Relaxed structures: RuCrP2

In RuCrP2, every P atom was replaced by As or Sb. Each began in the structure of RuCrP2, and the atoms and the lattice relaxed within its symmetry.

RuCrP2 (Pmc21), relaxed in PBEsol (VASP):
{"group": "Pmc2_1", "cell": {"a": 2.992, "b": 6.075, "c": 5.444}, "sites": [["Cr", "2a", 0, 0.0438, 0.9977], ["P", "2a", 0, 0.3, 0.6803], ["P", "2b", 0.5, 0.1775, 0.3048], ["Ru", "2b", 0.5, 0.4413, 0.9935]]}

RuCrAs2 (Pmc21), spin-polarized, relaxed in r2SCAN (VASP) (doubtful):
{"group": "Pmc2_1", "cell": {"a": 3.605, "b": 6.166, "c": 5.651}, "sites": [["As", "2a", 0, 0.3384, 0.6983], ["As", "2b", 0.5, 0.1707, 0.294], ["Cr", "2a", 0, 0.0517, 0.9969], ["Ru", "2b", 0.5, 0.4537, 0.9871]]}

RuCrSb2 (Pmc21), spin-polarized, relaxed in r2SCAN (VASP):
{"group": "Pmc2_1", "cell": {"a": 3.942, "b": 6.649, "c": 5.93}, "sites": [["Cr", "2a", 0, 0.0516, 0.9986], ["Ru", "2b", 0.5, 0.4582, 0.9867], ["Sb", "2a", 0, 0.3487, 0.6976], ["Sb", "2b", 0.5, 0.1726, 0.2934]]}

RuCrAs2 (Pmc21), held on the lattice of RuCrP2, relaxed in PBEsol (VASP):
{"group": "Pmc2_1", "cell": {"a": 2.992, "b": 6.075, "c": 5.444}, "sites": [["As", "2a", 0, 0.2979, 0.6816], ["As", "2b", 0.5, 0.175, 0.3033], ["Cr", "2a", 0, 0.0518, 0.0013], ["Ru", "2b", 0.5, 0.442, 0.9901]]}

RuCrAs2 (Pmc21), held on the lattice of RuCrP2, relaxed in r2SCAN (VASP):
{"group": "Pmc2_1", "cell": {"a": 3.041, "b": 6.112, "c": 5.447}, "sites": [["As", "2a", 0, 0.3006, 0.6823], ["As", "2b", 0.5, 0.174, 0.3025], ["Cr", "2a", 0, 0.0493, 0], ["Ru", "2b", 0.5, 0.4419, 0.9916]]}
